Relaxed structures from a DFT study of CH3CH(CH3)NCHCHNC(CH3)CH3 adsorbed on Al/Co-terminated CoAl(110)

They can include metastable forms and reference structures, such as a clean host or a free molecule. Learned potentials proposed many of the starting structures, and made any amorphous part.

A slab (Al56C8Co56H15N2), relaxed in rev-vdW-DF2 with the first 56 atoms held:
137
Lattice="13.9062 0 0 -4.6354 11.472 0 0 0 25" pbc="T T F"
Al 0 0 6
Al 6.953 0 6
Co 4.635 0.819 6
Co 11.589 0.819 6
Al 2.318 1.639 6
Al 9.271 1.639 6
Co 0 2.458 6
Co 6.953 2.458 6
Al 4.635 3.278 6
Al 11.589 3.278 6
Co 2.318 4.097 6
Co 9.271 4.097 6
Al 0 4.917 6
Al 6.953 4.917 6
Co -2.318 5.736 6
Co 4.635 5.736 6
Al 2.318 6.555 6
Al 9.271 6.555 6
Co 0 7.375 6
Co 6.953 7.375 6
Al -2.318 8.194 6
Al 4.635 8.194 6
Co 2.318 9.014 6
Co 9.271 9.014 6
Al 0 9.833 6
Al 6.953 9.833 6
Co -2.318 10.653 6
Co 4.635 10.653 6
Al 3.477 0 8.007
Al 10.43 0 8.007
Co 1.159 0.819 8.007
Co 8.112 0.819 8.007
Al 5.794 1.639 8.007
Al 12.747 1.639 8.007
Co 3.477 2.458 8.007
Co 10.43 2.458 8.007
Al 1.159 3.278 8.007
Al 8.112 3.278 8.007
Co -1.159 4.097 8.007
Co 5.794 4.097 8.007
Al 3.477 4.917 8.007
Al 10.43 4.917 8.007
Co 1.159 5.736 8.007
Co 8.112 5.736 8.007
Al -1.159 6.555 8.007
Al 5.794 6.555 8.007
Co 3.477 7.375 8.007
Co 10.43 7.375 8.007
Al 1.159 8.194 8.007
Al 8.112 8.194 8.007
Co -1.159 9.014 8.007
Co 5.794 9.014 8.007
Al -3.477 9.833 8.007
Al 3.477 9.833 8.007
Co 1.159 10.653 8.007
Co 8.112 10.653 8.007
Al 0.011 0.018 9.982
Co 4.638 0.817 9.99
Co 11.591 0.821 9.987
Al 2.325 1.647 10.01
Al 9.272 1.629 10.007
Co 0.005 2.466 9.991
Co 6.954 2.455 9.993
Al 4.633 3.269 10.007
Al 11.591 3.273 10.007
Co 2.321 4.1 9.993
Co 9.252 4.112 10.005
Al 0.002 4.919 10.008
Al 6.949 4.912 10.005
Co 4.628 5.727 9.982
Co 11.573 5.763 10.01
Al 2.305 6.551 10.006
Co -0.006 7.379 9.989
Co 6.978 7.375 10.034
Al -2.328 8.198 10.034
Al 4.632 8.187 10
Co 2.315 9.007 9.992
Co 9.258 8.993 10.041
Al 0.004 9.832 10.008
Al 6.959 9.834 10.037
Co 4.649 10.627 10.015
Co -2.307 10.656 9.975
Al 2.319 11.466 10.016
Al 9.262 6.565 10.071
Co 8.123 0.802 11.939
Co 1.161 0.853 11.926
Co 10.429 2.423 11.929
Co 3.485 2.465 11.938
Co -1.143 4.101 11.926
Co 5.784 4.068 11.919
Co 1.159 5.732 11.94
Co 3.441 7.362 11.916
Co -1.141 9.029 11.929
Co 1.145 10.644 11.938
Co 8.171 10.737 11.905
Al 10.46 4.829 12.039
Al 5.745 6.551 11.995
Co 5.752 8.993 11.95
Al -3.448 9.908 12.012
Al 3.478 0.022 12.119
Al 5.801 1.621 12.131
Al 12.753 1.677 12.145
Al 8.122 3.227 12.108
Al 1.167 3.286 12.141
Al 3.465 4.908 12.127
Co 8.104 5.672 12.054
Al -1.123 6.542 12.1
Co 10.495 7.352 12.147
Al 1.153 8.188 12.136
Al 3.447 9.831 12.108
Al 5.817 11.463 12.111
Al 8.152 8.419 12.373
N 6.626 7.754 13.528
C 7.158 6.378 13.709
N 9.31 7.43 13.764
C 8.583 6.231 13.922
C 10.621 7.55 14.22
H 6.527 5.707 14.31
H -3.537 9.723 14.439
H 4.117 7.462 14.547
H 5.731 9.369 14.469
H 11.101 5.42 14.612
H 8.948 5.496 14.645
H -1.871 9.136 14.723
C 6.08 8.371 14.789
C -2.937 8.892 14.843
C 11.218 6.424 15.045
H -1.608 6.595 15.167
C 4.88 7.605 15.333
H 7.982 9.202 15.455
H 5.159 6.616 15.73
C 7.169 8.571 15.841
H -3.155 8.844 15.928
H 10.77 6.424 16.058
H 7.595 7.61 16.17
H 4.418 8.173 16.155
H 6.739 9.067 16.724

A slab (Al56C8Co56H15N2), relaxed in rev-vdW-DF2 with the first 56 atoms held:
137
Lattice="13.9062 0 0 -4.6354 11.472 0 0 0 25" pbc="T T F"
Al 0 0 6
Al 6.953 0 6
Co 4.635 0.819 6
Co 11.589 0.819 6
Al 2.318 1.639 6
Al 9.271 1.639 6
Co 0 2.458 6
Co 6.953 2.458 6
Al 4.635 3.278 6
Al 11.589 3.278 6
Co 2.318 4.097 6
Co 9.271 4.097 6
Al 0 4.917 6
Al 6.953 4.917 6
Co -2.318 5.736 6
Co 4.635 5.736 6
Al 2.318 6.555 6
Al 9.271 6.555 6
Co 0 7.375 6
Co 6.953 7.375 6
Al -2.318 8.194 6
Al 4.635 8.194 6
Co 2.318 9.014 6
Co 9.271 9.014 6
Al 0 9.833 6
Al 6.953 9.833 6
Co -2.318 10.653 6
Co 4.635 10.653 6
Al 3.477 0 8.007
Al 10.43 0 8.007
Co 1.159 0.819 8.007
Co 8.112 0.819 8.007
Al 5.794 1.639 8.007
Al 12.747 1.639 8.007
Co 3.477 2.458 8.007
Co 10.43 2.458 8.007
Al 1.159 3.278 8.007
Al 8.112 3.278 8.007
Co -1.159 4.097 8.007
Co 5.794 4.097 8.007
Al 3.477 4.917 8.007
Al 10.43 4.917 8.007
Co 1.159 5.736 8.007
Co 8.112 5.736 8.007
Al -1.159 6.555 8.007
Al 5.794 6.555 8.007
Co 3.477 7.375 8.007
Co 10.43 7.375 8.007
Al 1.159 8.194 8.007
Al 8.112 8.194 8.007
Co -1.159 9.014 8.007
Co 5.794 9.014 8.007
Al -3.477 9.833 8.007
Al 3.477 9.833 8.007
Co 1.159 10.653 8.007
Co 8.112 10.653 8.007
Al -0.001 0.002 9.999
Al 6.985 0.008 10.009
Co 4.63 0.799 10.004
Co 11.589 0.821 9.984
Al 2.309 1.648 10.011
Al 9.271 1.626 10.045
Co 6.974 2.439 10.014
Co -0.01 2.464 9.989
Al 4.627 3.281 10.004
Al 11.585 3.28 10.017
Co 2.31 4.103 9.993
Co 9.271 4.088 9.996
Al -0.004 4.92 10.014
Al 6.956 4.916 10.015
Co -2.319 5.742 9.999
Co 4.641 5.731 9.992
Al 2.324 6.554 10.008
Al 9.274 6.552 10.015
Co -0.016 7.392 10.007
Co 6.962 7.369 9.991
Al -2.318 8.201 10.035
Al 4.641 8.183 10.009
Co 2.324 9.035 10.005
Co 9.273 9.01 9.989
Al -0.019 9.829 9.99
Al 6.958 9.826 10.003
Co 4.619 10.645 10.025
Co -2.305 10.663 10.019
Co 1.133 0.816 11.919
Co 3.454 2.474 11.93
Co 10.435 2.461 11.948
Co -1.164 4.102 11.943
Co 5.795 4.093 11.934
Co 1.159 5.729 11.938
Co 8.119 5.734 11.943
Co 3.505 7.361 11.935
Co 10.422 7.37 11.949
Co 5.805 9.005 11.921
Co 1.163 10.635 11.884
Co 8.121 10.655 11.928
Al 5.719 1.667 12.016
Co -1.072 9.039 12.018
Al 5.83 11.455 12.035
Al 12.749 1.644 12.127
Al 1.147 3.276 12.128
Al 8.107 3.29 12.112
Al 3.478 4.916 12.135
Al 10.431 4.916 12.133
Al 5.807 6.547 12.132
Al -1.147 6.565 12.122
Al 1.241 8.151 12.055
Al 8.108 8.194 12.127
Al -3.491 9.831 12.065
Co 8.116 0.81 12.183
Al 3.401 0.062 12.254
Al 3.535 9.764 12.269
C 0.626 10.014 13.73
N -0.805 10.19 13.662
N 2.876 11.095 13.758
C 1.453 11.215 13.765
H 5.67 0.617 14.285
C 8.292 0.669 14.266
H 0.987 9.134 14.296
H 5.378 10.785 14.436
H -2.631 10.189 14.632
H 6.784 2.258 14.652
H -1.832 7.852 14.761
C 9.589 0.211 14.912
H 10.346 1.008 14.912
C -1.579 10.002 14.925
C 7.65 1.759 15.107
H 8.401 2.539 15.303
H 3.356 0.604 15.526
C -1.485 8.593 15.497
H -0.455 8.337 15.794
C -1.177 11.065 15.949
H 4.743 11.414 15.966
H 7.342 1.344 16.087
H -0.136 10.923 16.279
H -2.117 8.511 16.394
H -1.822 10.997 16.837

A slab (Al56C8Co56H15N2), relaxed in rev-vdW-DF2 with the first 56 atoms held:
137
Lattice="13.9062 0 0 -4.6354 11.472 0 0 0 25" pbc="T T F"
Al 0 0 6
Al 6.953 0 6
Co 4.635 0.819 6
Co 11.589 0.819 6
Al 2.318 1.639 6
Al 9.271 1.639 6
Co 0 2.458 6
Co 6.953 2.458 6
Al 4.635 3.278 6
Al 11.589 3.278 6
Co 2.318 4.097 6
Co 9.271 4.097 6
Al 0 4.917 6
Al 6.953 4.917 6
Co -2.318 5.736 6
Co 4.635 5.736 6
Al 2.318 6.555 6
Al 9.271 6.555 6
Co 0 7.375 6
Co 6.953 7.375 6
Al -2.318 8.194 6
Al 4.635 8.194 6
Co 2.318 9.014 6
Co 9.271 9.014 6
Al 0 9.833 6
Al 6.953 9.833 6
Co -2.318 10.653 6
Co 4.635 10.653 6
Al 3.477 0 8.007
Al 10.43 0 8.007
Co 1.159 0.819 8.007
Co 8.112 0.819 8.007
Al 5.794 1.639 8.007
Al 12.747 1.639 8.007
Co 3.477 2.458 8.007
Co 10.43 2.458 8.007
Al 1.159 3.278 8.007
Al 8.112 3.278 8.007
Co -1.159 4.097 8.007
Co 5.794 4.097 8.007
Al 3.477 4.917 8.007
Al 10.43 4.917 8.007
Co 1.159 5.736 8.007
Co 8.112 5.736 8.007
Al -1.159 6.555 8.007
Al 5.794 6.555 8.007
Co 3.477 7.375 8.007
Co 10.43 7.375 8.007
Al 1.159 8.194 8.007
Al 8.112 8.194 8.007
Co -1.159 9.014 8.007
Co 5.794 9.014 8.007
Al -3.477 9.833 8.007
Al 3.477 9.833 8.007
Co 1.159 10.653 8.007
Co 8.112 10.653 8.007
Co 4.63 0.824 9.991
Co 11.603 0.815 10.016
Al 2.312 1.64 10.048
Al 9.269 1.631 10.015
Co 0.014 2.457 9.998
Co 6.954 2.452 9.995
Al 4.638 3.277 10.011
Al 11.587 3.286 10.024
Co 2.324 4.095 9.99
Co 9.278 4.071 10.017
Al 0.017 4.939 9.984
Al 6.953 4.911 10.02
Co -2.316 5.742 9.985
Co 4.636 5.732 9.992
Al 9.27 6.548 10.008
Al 2.32 6.559 10.018
Co 0.003 7.385 9.994
Co 6.95 7.371 9.992
Al -2.316 8.192 10.011
Al 4.629 8.185 10.006
Co 2.318 9.017 9.995
Co 9.253 9.03 10.004
Al 0 9.837 10.009
Al 6.95 9.826 10.018
Co 4.629 10.643 9.982
Co -2.335 10.676 10.001
Al 2.312 11.469 10.016
Al 13.9 0.008 10.051
Co 8.108 0.8 11.937
Co 3.5 2.475 11.946
Co 5.784 4.087 11.941
Co -1.109 4.211 11.886
Co 8.119 5.726 11.941
Co 1.148 5.752 11.94
Co 3.481 7.38 11.94
Co 10.417 7.355 11.931
Co -1.149 9.033 11.931
Co 5.769 8.979 11.924
Co 1.149 10.647 11.943
Co 10.406 2.438 11.974
Al -3.452 9.758 12.044
Al 5.779 11.448 12.023
Al 3.478 0 12.082
Co 1.09 0.796 12.107
Al 5.803 1.629 12.129
Al 12.771 1.809 12.059
Al 1.18 3.313 12.085
Al 8.094 3.273 12.129
Al 3.47 4.935 12.133
Al 10.442 4.923 12.102
Al 5.794 6.534 12.133
Al -1.162 6.611 12.15
Al 1.162 8.195 12.142
Al 8.105 8.164 12.098
Al 3.461 9.827 12.138
Co 8.117 10.643 12.057
N 11.664 1.396 13.579
C 7.385 11.459 13.765
C 8.765 10.987 13.918
N 0.626 0.417 13.973
H 2.592 2.065 14.296
H 10.897 3.126 14.4
H 6.668 10.867 14.359
H 8.877 10.097 14.549
C 11.272 2.168 14.8
H 9.297 1.262 14.893
C 1.274 0.559 15.099
H -0.635 2.969 15.119
C 2.473 1.437 15.193
H 3.39 0.827 15.295
C 10.136 1.5 15.567
C 12.469 2.483 15.695
H 10.462 0.573 16.064
H 2.41 2.071 16.092
H 12.862 1.574 16.169
H 9.765 2.18 16.348
H -3.205 10.286 16.325
C -3.719 11.266 16.342
H 9.113 11.07 16.441
H 12.158 3.171 16.497
H 1.267 0.328 17.235

A slab (Al56C8Co56H15N2), relaxed in rev-vdW-DF2 with the first 56 atoms held:
137
Lattice="13.9062 0 0 -4.6354 11.472 0 0 0 25" pbc="T T F"
Al 0 0 6
Al 6.953 0 6
Co 4.635 0.819 6
Co 11.589 0.819 6
Al 2.318 1.639 6
Al 9.271 1.639 6
Co 0 2.458 6
Co 6.953 2.458 6
Al 4.635 3.278 6
Al 11.589 3.278 6
Co 2.318 4.097 6
Co 9.271 4.097 6
Al 0 4.917 6
Al 6.953 4.917 6
Co -2.318 5.736 6
Co 4.635 5.736 6
Al 2.318 6.555 6
Al 9.271 6.555 6
Co 0 7.375 6
Co 6.953 7.375 6
Al -2.318 8.194 6
Al 4.635 8.194 6
Co 2.318 9.014 6
Co 9.271 9.014 6
Al 0 9.833 6
Al 6.953 9.833 6
Co -2.318 10.653 6
Co 4.635 10.653 6
Al 3.477 0 8.007
Al 10.43 0 8.007
Co 1.159 0.819 8.007
Co 8.112 0.819 8.007
Al 5.794 1.639 8.007
Al 12.747 1.639 8.007
Co 3.477 2.458 8.007
Co 10.43 2.458 8.007
Al 1.159 3.278 8.007
Al 8.112 3.278 8.007
Co -1.159 4.097 8.007
Co 5.794 4.097 8.007
Al 3.477 4.917 8.007
Al 10.43 4.917 8.007
Co 1.159 5.736 8.007
Co 8.112 5.736 8.007
Al -1.159 6.555 8.007
Al 5.794 6.555 8.007
Co 3.477 7.375 8.007
Co 10.43 7.375 8.007
Al 1.159 8.194 8.007
Al 8.112 8.194 8.007
Co -1.159 9.014 8.007
Co 5.794 9.014 8.007
Al -3.477 9.833 8.007
Al 3.477 9.833 8.007
Co 1.159 10.653 8.007
Co 8.112 10.653 8.007
Al 0 0.006 10.012
Al 6.953 0.002 10.008
Co 4.639 0.815 9.996
Co 11.58 0.826 9.985
Al 2.328 1.642 9.996
Al 9.269 1.64 10.019
Co 0.003 2.459 9.984
Co 6.953 2.457 9.994
Al 4.637 3.277 10.019
Al 11.587 3.279 10.001
Co 2.327 4.095 9.987
Co 9.268 4.098 9.991
Al 0.009 4.909 10.01
Al 6.946 4.909 10.005
Co 4.639 5.738 9.994
Co -2.32 5.764 10.034
Al 2.328 6.558 9.993
Al 9.261 6.551 10.017
Co -0.011 7.374 10.011
Co 6.946 7.367 9.983
Al 4.636 8.196 10.016
Co 2.321 9.022 9.981
Co 9.28 9.011 10.037
Al -0.007 9.829 10.039
Al 6.941 9.833 9.992
Co -2.309 10.637 10.026
Co 4.631 10.653 9.993
Al -2.327 8.195 10.059
Co 8.097 0.815 11.937
Co 1.183 0.88 11.91
Co 3.465 2.454 11.939
Co 10.438 2.469 11.941
Co -1.169 4.074 11.921
Co 5.802 4.101 11.94
Co 1.218 5.743 11.906
Co 8.074 5.701 11.923
Co 3.48 7.365 11.933
Co 5.797 9.029 11.939
Co 1.187 10.667 11.94
Co 8.048 10.668 11.896
Co 10.35 7.382 12.049
Al 1.194 8.212 12.039
Al 8.063 8.196 12.049
Co -1.239 8.995 12.043
Al 10.406 0.019 12.138
Al 12.748 1.637 12.102
Al 5.785 1.653 12.134
Al 1.157 3.309 12.122
Al 8.114 3.26 12.134
Al 3.498 4.904 12.138
Al 10.43 4.908 12.084
Al -1.067 6.487 12.139
Al 5.784 6.564 12.138
Al 3.491 9.827 12.131
Al -1.144 11.469 12.117
Al -3.513 9.945 12.214
N -1.378 7.744 13.632
C -2.7 7.224 13.856
C 9.998 8.014 13.962
N -3.814 9.439 14.12
H 1.038 0.491 14.415
H 11.173 6.269 14.404
H 0.527 8.002 14.408
H 9.185 7.526 14.514
C -0.493 7.877 14.828
H -0.82 10.016 14.999
H -0.266 5.723 15.083
C 9.72 10.042 15.207
C 0.574 0.05 15.313
H 13.486 0.509 15.454
C -0.811 9.125 15.645
C -0.471 6.617 15.693
H -1.791 9.033 16.138
H 8.106 8.98 16.124
H 1.177 0.309 16.2
H -1.421 6.469 16.23
H 0.325 6.707 16.447
H -0.051 9.268 16.428
C 9.135 9.3 16.37
H 9.708 8.391 16.607
H 9.087 9.939 17.259
